Relaxed structures from a DFT study of AlEt3 adsorbed on bare Ti(0001)

They can include metastable forms and reference structures, such as a clean host or a free molecule. Learned potentials proposed many of the starting structures, and made any amorphous part.

A slab (AlC6H15Ti64, net moment 6.7 μB), relaxed in r2SCAN+rVV10 with the first 32 atoms held:
86
Lattice="11.7103 0 0 -5.8552 10.1414 0 0 0 28" pbc="T T F"
Ti 0 1.69 5
Ti 2.928 1.69 5
Ti 5.855 1.69 5
Ti 8.783 1.69 5
Ti -1.464 4.226 5
Ti 1.464 4.226 5
Ti 4.391 4.226 5
Ti 7.319 4.226 5
Ti -2.928 6.761 5
Ti 0 6.761 5
Ti 2.928 6.761 5
Ti 5.855 6.761 5
Ti -4.391 9.296 5
Ti -1.464 9.296 5
Ti 1.464 9.296 5
Ti 4.391 9.296 5
Ti 1.464 0.845 7.313
Ti 4.391 0.845 7.313
Ti 7.319 0.845 7.313
Ti 10.246 0.845 7.313
Ti 0 3.381 7.313
Ti 2.928 3.381 7.313
Ti 5.855 3.381 7.313
Ti 8.783 3.381 7.313
Ti -1.464 5.916 7.313
Ti 1.464 5.916 7.313
Ti 4.391 5.916 7.313
Ti 7.319 5.916 7.313
Ti -2.928 8.451 7.313
Ti 0 8.451 7.313
Ti 2.928 8.451 7.313
Ti 5.855 8.451 7.313
Ti 2.957 1.671 9.636
Ti 8.743 1.651 9.74
Ti -0.038 1.751 9.745
Ti 1.391 4.234 9.74
Ti 4.464 4.253 9.71
Ti 0.012 6.818 9.74
Ti 5.874 6.752 9.744
Ti -4.379 9.223 9.709
Ti 5.812 1.681 9.797
Ti -1.391 4.184 9.825
Ti 7.348 4.196 9.792
Ti -2.887 6.748 9.791
Ti 2.955 6.699 9.778
Ti -1.473 9.34 9.797
Ti 1.465 9.296 9.772
Ti 4.46 9.305 9.78
Ti 1.442 0.823 11.82
Ti 2.932 3.411 11.814
Ti 2.935 8.448 11.93
Ti 4.237 0.936 12.035
Ti 7.28 0.857 11.976
Ti 10.224 0.901 11.963
Ti 8.853 3.334 11.962
Ti 5.822 3.369 12.007
Ti -1.386 5.878 11.965
Ti 1.403 5.91 11.959
Ti 4.46 5.921 11.961
Ti 7.353 5.896 11.953
Ti 5.886 8.391 11.963
Ti -2.933 8.484 12.001
Ti -0.028 8.481 11.979
Ti 0.21 3.264 12.31
H 0.099 0.38 13.25
H 2.662 4.792 13.237
H -0.791 2.099 13.538
H 0.712 4.72 13.516
C 0.167 1.443 13.794
C 1.765 4.212 13.779
Al 2.235 2.094 14.044
C -0.218 1.003 15.227
C 1.94 4.786 15.204
H 1.842 5.877 15.201
H 10.47 0.612 15.255
H 4.958 1.377 15.377
H 0.453 0.222 15.585
H 2.922 4.537 15.608
C 2.866 1.737 15.887
H -0.163 1.845 15.92
H 4.64 3.03 15.855
H 1.179 4.385 15.876
H 2.659 0.68 16.093
C 4.367 1.991 16.065
H 2.295 2.301 16.634
H 4.71 1.763 17.079

A slab (AlC6H15Ti64, net moment 4.9 μB), relaxed in r2SCAN+rVV10 with the first 32 atoms held:
86
Lattice="11.7103 0 0 -5.8552 10.1414 0 0 0 28" pbc="T T F"
Ti 0 1.69 5
Ti 2.928 1.69 5
Ti 5.855 1.69 5
Ti 8.783 1.69 5
Ti -1.464 4.226 5
Ti 1.464 4.226 5
Ti 4.391 4.226 5
Ti 7.319 4.226 5
Ti -2.928 6.761 5
Ti 0 6.761 5
Ti 2.928 6.761 5
Ti 5.855 6.761 5
Ti -4.391 9.296 5
Ti -1.464 9.296 5
Ti 1.464 9.296 5
Ti 4.391 9.296 5
Ti 1.464 0.845 7.313
Ti 4.391 0.845 7.313
Ti 7.319 0.845 7.313
Ti 10.246 0.845 7.313
Ti 0 3.381 7.313
Ti 2.928 3.381 7.313
Ti 5.855 3.381 7.313
Ti 8.783 3.381 7.313
Ti -1.464 5.916 7.313
Ti 1.464 5.916 7.313
Ti 4.391 5.916 7.313
Ti 7.319 5.916 7.313
Ti -2.928 8.451 7.313
Ti 0 8.451 7.313
Ti 2.928 8.451 7.313
Ti 5.855 8.451 7.313
Ti 0.088 1.717 9.747
Ti 4.424 4.209 9.731
Ti 1.446 4.264 9.72
Ti -2.908 6.66 9.679
Ti 2.887 6.756 9.72
Ti 4.412 9.207 9.748
Ti -1.366 9.33 9.681
Ti 2.879 1.558 9.777
Ti 5.806 1.726 9.801
Ti 8.761 1.702 9.761
Ti -1.458 4.191 9.771
Ti 7.266 4.252 9.803
Ti -0.027 6.78 9.781
Ti 5.945 6.869 9.777
Ti 1.491 9.309 9.773
Ti -4.506 9.362 9.764
Ti -2.922 8.446 11.705
Ti 2.909 3.344 11.847
Ti 4.415 5.953 11.849
Ti 10.296 0.818 11.86
Ti 0.041 3.375 11.931
Ti 2.949 8.42 11.929
Ti 4.328 0.765 11.978
Ti 7.292 0.849 11.962
Ti 5.836 3.393 12.017
Ti 8.768 3.403 11.963
Ti -1.47 5.91 11.968
Ti 1.461 5.917 11.967
Ti 7.356 6.015 11.981
Ti -0.001 8.459 11.977
Ti 1.484 0.798 12.408
Ti 5.899 8.46 12.409
H 2.358 1.652 13.939
H 5.596 7.283 13.951
H 0.559 1.358 14.075
H 4.961 8.991 14.084
Al -3.877 8.992 14.259
C 1.573 0.995 14.475
C 5.78 8.292 14.483
H -0.849 8.35 15.031
H -1.247 9.898 15.752
C 1.644 1.366 15.942
H -2.944 7.326 15.931
C -2.863 8.417 15.86
C -1.384 8.817 15.866
C 5.5 8.051 15.952
H 1.488 2.439 16.089
H 4.491 7.655 16.107
H 2.615 1.104 16.363
H 6.211 7.338 16.372
H 0.883 0.838 16.519
H 5.586 8.975 16.526
H -0.872 8.519 16.786
H -3.357 8.807 16.759

A slab (AlC6H15Ti64, net moment 4 μB), relaxed in r2SCAN+rVV10 with the first 32 atoms held:
86
Lattice="11.7103 0 0 -5.8552 10.1414 0 0 0 28" pbc="T T F"
Ti 0 1.69 5
Ti 2.928 1.69 5
Ti 5.855 1.69 5
Ti 8.783 1.69 5
Ti -1.464 4.226 5
Ti 1.464 4.226 5
Ti 4.391 4.226 5
Ti 7.319 4.226 5
Ti -2.928 6.761 5
Ti 0 6.761 5
Ti 2.928 6.761 5
Ti 5.855 6.761 5
Ti -4.391 9.296 5
Ti -1.464 9.296 5
Ti 1.464 9.296 5
Ti 4.391 9.296 5
Ti 1.464 0.845 7.313
Ti 4.391 0.845 7.313
Ti 7.319 0.845 7.313
Ti 10.246 0.845 7.313
Ti 0 3.381 7.313
Ti 2.928 3.381 7.313
Ti 5.855 3.381 7.313
Ti 8.783 3.381 7.313
Ti -1.464 5.916 7.313
Ti 1.464 5.916 7.313
Ti 4.391 5.916 7.313
Ti 7.319 5.916 7.313
Ti -2.928 8.451 7.313
Ti 0 8.451 7.313
Ti 2.928 8.451 7.313
Ti 5.855 8.451 7.313
Ti 0.024 1.644 9.716
Ti 5.806 1.684 9.747
Ti 7.327 4.114 9.714
Ti 1.521 4.222 9.708
Ti -2.823 6.788 9.729
Ti 5.805 6.786 9.709
Ti -1.48 9.341 9.742
Ti 2.934 1.682 9.775
Ti 8.852 1.781 9.787
Ti -1.569 4.296 9.804
Ti 4.436 4.25 9.775
Ti -0.049 6.665 9.802
Ti 2.905 6.77 9.791
Ti -4.388 9.231 9.772
Ti 1.492 9.27 9.75
Ti 4.37 9.305 9.802
Ti -0.016 3.416 11.815
Ti 7.343 5.903 11.771
Ti 1.47 0.815 11.945
Ti 7.335 0.87 11.869
Ti 1.437 5.858 11.944
Ti -0.032 8.437 11.89
Ti 4.395 0.846 11.995
Ti 10.27 0.886 11.951
Ti 2.954 3.388 11.951
Ti 5.911 3.397 11.966
Ti 4.411 5.935 11.97
Ti -2.886 8.418 11.954
Ti 2.915 8.446 12.009
Ti 5.864 8.429 11.974
Ti 8.746 3.471 12.238
Ti -1.538 5.932 12.437
H 8.993 2.331 13.924
H -0.559 5.335 14.052
H -1.247 7.027 14.061
Al 8.287 5.139 14.316
C -1.393 5.979 14.509
C 8.709 3.131 14.671
H 6.408 7.682 14.913
H 6.618 2.547 14.951
H 9.625 3.171 15.275
C 7.565 2.537 15.503
H -3.761 7.971 15.694
H 7.762 1.498 15.786
C 7.249 5.895 15.827
C 7.015 7.406 15.784
H 6.284 5.376 15.86
C -1.121 6.077 15.995
H -0.104 6.429 16.194
H 7.408 3.106 16.421
H -1.236 5.106 16.48
H -1.817 6.767 16.474
H 6.494 7.779 16.671
H 7.757 5.624 16.763

A slab (AlC6H15Ti64, net moment 12.3 μB), relaxed in r2SCAN+rVV10 with the first 32 atoms held:
86
Lattice="11.7103 0 0 -5.8552 10.1414 0 0 0 28" pbc="T T F"
Ti 0 1.69 5
Ti 2.928 1.69 5
Ti 5.855 1.69 5
Ti 8.783 1.69 5
Ti -1.464 4.226 5
Ti 1.464 4.226 5
Ti 4.391 4.226 5
Ti 7.319 4.226 5
Ti -2.928 6.761 5
Ti 0 6.761 5
Ti 2.928 6.761 5
Ti 5.855 6.761 5
Ti -4.391 9.296 5
Ti -1.464 9.296 5
Ti 1.464 9.296 5
Ti 4.391 9.296 5
Ti 1.464 0.845 7.313
Ti 4.391 0.845 7.313
Ti 7.319 0.845 7.313
Ti 10.246 0.845 7.313
Ti 0 3.381 7.313
Ti 2.928 3.381 7.313
Ti 5.855 3.381 7.313
Ti 8.783 3.381 7.313
Ti -1.464 5.916 7.313
Ti 1.464 5.916 7.313
Ti 4.391 5.916 7.313
Ti 7.319 5.916 7.313
Ti -2.928 8.451 7.313
Ti 0 8.451 7.313
Ti 2.928 8.451 7.313
Ti 5.855 8.451 7.313
Ti 0.003 1.689 9.684
Ti 3.038 1.736 9.671
Ti 8.679 1.736 9.673
Ti -1.466 4.173 9.743
Ti 1.468 4.175 9.745
Ti 7.302 4.249 9.668
Ti 4.414 4.252 9.669
Ti 0.004 6.625 9.652
Ti -1.605 9.334 9.712
Ti 1.609 9.335 9.712
Ti -2.844 6.785 9.801
Ti 2.85 6.785 9.802
Ti 5.855 6.868 9.785
Ti -4.405 9.23 9.846
Ti 4.413 9.235 9.846
Ti 5.859 1.504 9.871
Ti 0.003 8.359 11.678
Ti 1.594 0.954 11.942
Ti 10.121 0.956 11.948
Ti 5.857 3.314 11.876
Ti 3.006 3.438 11.865
Ti 8.707 3.438 11.865
Ti 4.42 5.908 11.88
Ti 7.294 5.908 11.876
Ti 0.001 3.32 11.961
Ti -1.424 5.856 11.953
Ti 1.431 5.856 11.956
Ti 4.326 0.642 12.161
Ti 7.39 0.641 12.164
Ti -2.996 8.387 12.257
Ti 3.002 8.389 12.255
Ti 5.861 8.557 12.349
H 3.001 1.902 12.854
H 8.712 1.904 12.858
H -1.249 8.916 12.887
H 1.256 8.912 12.889
H 4.445 7.369 13.052
H 7.272 7.365 13.052
C -3.011 10.085 13.488
C 3.017 10.081 13.493
C -4.367 9.707 13.637
C 4.377 9.713 13.639
Al 0.005 1.195 14.057
H 3.434 0.3 14.35
H 8.283 0.292 14.358
H -4.665 9.374 14.644
H 4.676 9.365 14.64
H 2.029 2.57 15.923
C 0.102 1.536 15.997
H -0.518 2.418 16.203
H 2.149 0.883 16.396
C 1.533 1.78 16.494
H -0.359 0.719 16.564
H 1.561 2.074 17.547

The free adsorbate (AlC6H15), relaxed in r2SCAN+rVV10:
22
AlC6H15
Al -0.171 -0.103 -0.368
C -2.267 -2.178 0.074
C -1.935 -0.898 -0.704
H -3.269 -2.555 -0.147
H -1.563 -2.981 -0.157
H -2.214 -2.018 1.153
H -2.693 -0.129 -0.501
H -2.031 -1.079 -1.783
C 2.494 -0.405 0.916
C 1.055 -0.938 0.918
H 2.526 0.671 1.098
H 3.119 -0.88 1.678
H 2.981 -0.572 -0.048
H 1.054 -2.024 0.764
H 0.617 -0.816 1.919
C 0.234 2.756 -0.192
C 0.346 1.598 -1.204
H -0.792 2.89 0.16
H 0.855 2.584 0.692
H 0.549 3.712 -0.619
H 1.378 1.544 -1.569
H -0.271 1.82 -2.081

A slab (AlC6H15Ti64, net moment 9.9 μB), relaxed in rev-vdW-DF2 with the first 32 atoms held:
86
Lattice="11.6682 0 0 -5.8341 10.1049 0 0 0 27.8992" pbc="T T F"
Ti 0 1.684 4.982
Ti 2.917 1.684 4.982
Ti 5.834 1.684 4.982
Ti 8.751 1.684 4.982
Ti -1.459 4.211 4.982
Ti 1.459 4.211 4.982
Ti 4.375 4.211 4.982
Ti 7.293 4.211 4.982
Ti -2.917 6.737 4.982
Ti 0 6.737 4.982
Ti 2.917 6.737 4.982
Ti 5.834 6.737 4.982
Ti -4.375 9.262 4.982
Ti -1.459 9.262 4.982
Ti 1.459 9.262 4.982
Ti 4.375 9.262 4.982
Ti 1.459 0.842 7.287
Ti 4.375 0.842 7.287
Ti 7.293 0.842 7.287
Ti 10.209 0.842 7.287
Ti 0 3.369 7.287
Ti 2.918 3.369 7.287
Ti 5.834 3.369 7.287
Ti 8.751 3.369 7.287
Ti -1.459 5.895 7.287
Ti 1.459 5.895 7.287
Ti 4.375 5.895 7.287
Ti 7.293 5.895 7.287
Ti -2.917 8.421 7.287
Ti 0 8.421 7.287
Ti 2.918 8.421 7.287
Ti 5.834 8.421 7.287
Ti 8.702 1.631 9.633
Ti 2.938 1.667 9.565
Ti 4.473 4.255 9.633
Ti 5.827 6.742 9.601
Ti 0.018 6.81 9.633
Ti -4.368 9.159 9.631
Ti -0.052 1.732 9.69
Ti 5.771 1.69 9.728
Ti -1.383 4.166 9.75
Ti 1.389 4.237 9.685
Ti 7.325 4.179 9.675
Ti 2.949 6.648 9.714
Ti -2.877 6.719 9.675
Ti -1.489 9.314 9.726
Ti 1.425 9.28 9.677
Ti 4.467 9.282 9.715
Ti 1.461 0.782 11.743
Ti 2.967 3.395 11.734
Ti 8.821 3.306 11.815
Ti -1.369 5.863 11.817
Ti 4.488 5.913 11.849
Ti 7.31 5.881 11.799
Ti 5.873 8.314 11.848
Ti 2.896 8.434 11.788
Ti 7.279 0.846 11.857
Ti 4.238 0.919 11.93
Ti 10.157 0.936 11.867
Ti 5.854 3.382 11.902
Ti 1.349 5.896 11.862
Ti -2.918 8.396 11.894
Ti -0.012 8.432 11.864
Ti 0.232 3.237 12.224
H 0.089 0.346 13.175
H 2.672 4.803 13.16
H -0.795 2.079 13.446
H 0.715 4.714 13.425
C 0.17 1.408 13.712
C 1.786 4.212 13.697
Al 2.252 2.075 13.96
C 1.933 4.773 15.134
H 1.803 5.87 15.139
H 10.423 0.593 15.183
C -0.22 1 15.156
H 5.02 1.43 15.267
H 0.461 0.233 15.549
H 2.925 4.549 15.549
C 2.909 1.704 15.801
H -0.188 1.869 15.83
H 4.642 3.067 15.807
H 1.171 4.344 15.8
H 2.731 0.629 15.983
C 4.404 2.005 15.98
H 2.312 2.242 16.557
H 4.76 1.752 16.993

A slab (AlC6H15Ti64, net moment 3.4 μB), relaxed in vdW-DF2 with the first 32 atoms held:
86
Lattice="11.8977 0 0 -5.9488 10.3037 0 0 0 28.448" pbc="T T F"
Ti 0 1.717 5.08
Ti 2.975 1.717 5.08
Ti 5.949 1.717 5.08
Ti 8.924 1.717 5.08
Ti -1.487 4.294 5.08
Ti 1.487 4.294 5.08
Ti 4.461 4.294 5.08
Ti 7.436 4.294 5.08
Ti -2.975 6.869 5.08
Ti 0 6.869 5.08
Ti 2.975 6.869 5.08
Ti 5.949 6.869 5.08
Ti -4.461 9.445 5.08
Ti -1.487 9.445 5.08
Ti 1.487 9.445 5.08
Ti 4.461 9.445 5.08
Ti 1.487 0.859 7.43
Ti 4.461 0.859 7.43
Ti 7.436 0.859 7.43
Ti 10.41 0.859 7.43
Ti 0 3.435 7.43
Ti 2.975 3.435 7.43
Ti 5.949 3.435 7.43
Ti 8.924 3.435 7.43
Ti -1.487 6.011 7.43
Ti 1.487 6.011 7.43
Ti 4.461 6.011 7.43
Ti 7.436 6.011 7.43
Ti -2.975 8.586 7.43
Ti 0 8.586 7.43
Ti 2.975 8.586 7.43
Ti 5.949 8.586 7.43
Ti 5.997 1.726 9.829
Ti 6.009 6.835 9.82
Ti 2.947 6.934 9.83
Ti -1.474 9.4 9.824
Ti 4.396 9.435 9.828
Ti 0.008 1.626 9.865
Ti 2.862 1.784 9.91
Ti 8.922 1.752 9.867
Ti 4.395 4.196 9.899
Ti -1.503 4.302 9.875
Ti 1.572 4.333 9.864
Ti 7.413 4.332 9.867
Ti -0.027 6.847 9.864
Ti -3.018 6.874 9.87
Ti 1.479 9.455 9.895
Ti -4.407 9.553 9.904
Ti 4.447 6.025 11.948
Ti 5.929 8.594 11.949
Ti 10.424 0.821 12.025
Ti 4.4 0.89 11.988
Ti 0.096 3.381 11.97
Ti 1.527 6.017 12.026
Ti 7.443 0.861 12.086
Ti 5.933 3.401 12.051
Ti 8.904 3.445 12.078
Ti -1.503 6.022 12.079
Ti 7.437 6.011 12.111
Ti -2.944 8.62 12.06
Ti -0.001 8.578 12.073
Ti 2.979 8.588 12.127
Ti 1.572 0.908 12.534
Ti 2.979 3.346 12.537
H 0.443 0.764 14.297
H 2.497 4.392 14.295
Al 3.282 1.548 14.653
C 1.323 0.748 14.989
C 2.962 3.643 14.986
H 6.435 0.66 15.144
H 5.016 4.456 15.062
H -4.206 8.882 15.05
H 1.018 1.515 15.713
H 2.143 3.497 15.702
C 4.14 4.349 15.708
C -4.615 9.669 15.693
C 5.988 1.114 16.036
H 6.205 2.185 15.992
H 3.859 5.354 16.041
H 6.273 9.358 15.979
C 4.467 0.825 16.103
H -1.634 10.043 16.137
H 4.449 3.783 16.589
H -4.006 9.699 16.598
H 6.518 0.709 16.904
H 4.069 1.206 17.056

A slab (AlC6H15Ti64, net moment 9.1 μB), relaxed in rev-vdW-DF2 with the first 32 atoms held:
86
Lattice="11.6682 0 0 -5.8341 10.1049 0 0 0 27.8992" pbc="T T F"
Ti 0 1.684 4.982
Ti 2.917 1.684 4.982
Ti 5.834 1.684 4.982
Ti 8.751 1.684 4.982
Ti -1.459 4.211 4.982
Ti 1.459 4.211 4.982
Ti 4.375 4.211 4.982
Ti 7.293 4.211 4.982
Ti -2.917 6.737 4.982
Ti 0 6.737 4.982
Ti 2.917 6.737 4.982
Ti 5.834 6.737 4.982
Ti -4.375 9.262 4.982
Ti -1.459 9.262 4.982
Ti 1.459 9.262 4.982
Ti 4.375 9.262 4.982
Ti 1.459 0.842 7.287
Ti 4.375 0.842 7.287
Ti 7.293 0.842 7.287
Ti 10.209 0.842 7.287
Ti 0 3.369 7.287
Ti 2.918 3.369 7.287
Ti 5.834 3.369 7.287
Ti 8.751 3.369 7.287
Ti -1.459 5.895 7.287
Ti 1.459 5.895 7.287
Ti 4.375 5.895 7.287
Ti 7.293 5.895 7.287
Ti -2.917 8.421 7.287
Ti 0 8.421 7.287
Ti 2.918 8.421 7.287
Ti 5.834 8.421 7.287
Ti -0.006 1.685 9.618
Ti 3.022 1.75 9.613
Ti 8.637 1.747 9.615
Ti -1.498 4.172 9.633
Ti 1.482 4.175 9.632
Ti 4.398 4.22 9.563
Ti 7.258 4.218 9.562
Ti -0.003 6.573 9.579
Ti -1.615 9.33 9.649
Ti 1.604 9.328 9.649
Ti -2.821 6.777 9.74
Ti 2.814 6.777 9.74
Ti 5.829 6.884 9.726
Ti 5.83 1.519 9.8
Ti -4.411 9.211 9.78
Ti 4.401 9.213 9.784
Ti -0.002 8.303 11.57
Ti 4.404 5.879 11.745
Ti 7.263 5.878 11.742
Ti -0.003 3.328 11.811
Ti 5.831 3.36 11.766
Ti 2.983 3.457 11.761
Ti 8.673 3.454 11.762
Ti 1.592 0.966 11.881
Ti 10.073 0.966 11.885
Ti -1.41 5.808 11.881
Ti 1.407 5.809 11.884
Ti 4.325 0.627 12.098
Ti 7.341 0.627 12.101
Ti -2.978 8.353 12.167
Ti 2.977 8.354 12.17
Ti 5.834 8.548 12.314
H 3.009 1.927 12.783
H 8.654 1.925 12.787
H -1.228 8.857 12.827
H 1.225 8.856 12.827
H 7.237 7.323 12.95
H 4.43 7.325 12.953
C 2.986 10.05 13.439
C -2.989 10.052 13.435
C -4.339 9.66 13.574
C 4.339 9.665 13.58
Al -0.005 1.282 13.98
H 3.444 0.292 14.306
H 8.222 0.291 14.312
H -4.656 9.323 14.582
H 4.655 9.323 14.587
C 0.076 1.558 15.941
H 1.539 3.196 15.871
H 2.262 1.609 16.165
H -0.791 2.183 16.221
C 1.383 2.236 16.387
H -0.06 0.601 16.475
H 1.396 2.439 17.47

A slab (AlC6H15Ti64, net moment 2.1 μB), relaxed in vdW-DF2 with the first 32 atoms held:
86
Lattice="11.8977 0 0 -5.9488 10.3037 0 0 0 28.448" pbc="T T F"
Ti 0 1.717 5.08
Ti 2.975 1.717 5.08
Ti 5.949 1.717 5.08
Ti 8.924 1.717 5.08
Ti -1.487 4.294 5.08
Ti 1.487 4.294 5.08
Ti 4.461 4.294 5.08
Ti 7.436 4.294 5.08
Ti -2.975 6.869 5.08
Ti 0 6.869 5.08
Ti 2.975 6.869 5.08
Ti 5.949 6.869 5.08
Ti -4.461 9.445 5.08
Ti -1.487 9.445 5.08
Ti 1.487 9.445 5.08
Ti 4.461 9.445 5.08
Ti 1.487 0.859 7.43
Ti 4.461 0.859 7.43
Ti 7.436 0.859 7.43
Ti 10.41 0.859 7.43
Ti 0 3.435 7.43
Ti 2.975 3.435 7.43
Ti 5.949 3.435 7.43
Ti 8.924 3.435 7.43
Ti -1.487 6.011 7.43
Ti 1.487 6.011 7.43
Ti 4.461 6.011 7.43
Ti 7.436 6.011 7.43
Ti -2.975 8.586 7.43
Ti 0 8.586 7.43
Ti 2.975 8.586 7.43
Ti 5.949 8.586 7.43
Ti -1.671 4.362 9.702
Ti 1.665 4.363 9.698
Ti -0.002 1.616 9.795
Ti 4.538 4.217 9.761
Ti 7.353 4.216 9.759
Ti -0.003 6.675 9.803
Ti -1.585 9.483 9.832
Ti 1.578 9.48 9.831
Ti 2.961 1.744 9.864
Ti 8.934 1.743 9.866
Ti -2.89 6.952 9.904
Ti 2.889 6.954 9.902
Ti 5.945 7.043 9.914
Ti -4.464 9.468 10.041
Ti 4.456 9.471 10.048
Ti 5.948 1.589 10.054
Ti 0.003 3.551 11.655
Ti 4.463 5.964 11.93
Ti 7.433 5.964 11.928
Ti -0.002 8.485 11.866
Ti 2.969 3.546 12.007
Ti 8.921 3.548 12.007
Ti 5.949 3.447 12.075
Ti 1.437 5.906 12.145
Ti -1.434 5.904 12.153
Ti 4.315 0.688 12.32
Ti 7.591 0.691 12.319
Ti 1.496 1.085 12.328
Ti 10.408 1.086 12.333
Ti -3.026 8.504 12.364
Ti 3.028 8.505 12.369
Ti 5.949 8.764 12.638
H -1.287 9.143 13.042
H 1.288 9.148 13.036
H 3.112 2.046 13.094
H 8.793 2.048 13.095
H 4.518 7.441 13.107
H 7.382 7.441 13.106
C -3.147 10.263 13.801
C 3.15 10.265 13.804
C -4.392 9.689 13.883
C 4.396 9.691 13.889
Al 0.06 3.58 14.131
H 3.385 0.217 14.696
H 8.514 0.219 14.698
H -4.804 9.433 14.869
H 4.807 9.435 14.875
C 0.133 3.447 16.125
H 0.079 1.254 16.313
H 1.711 1.92 16.295
H -0.878 3.612 16.52
H 0.744 4.276 16.505
C 0.691 2.096 16.65
H 0.716 2.065 17.744
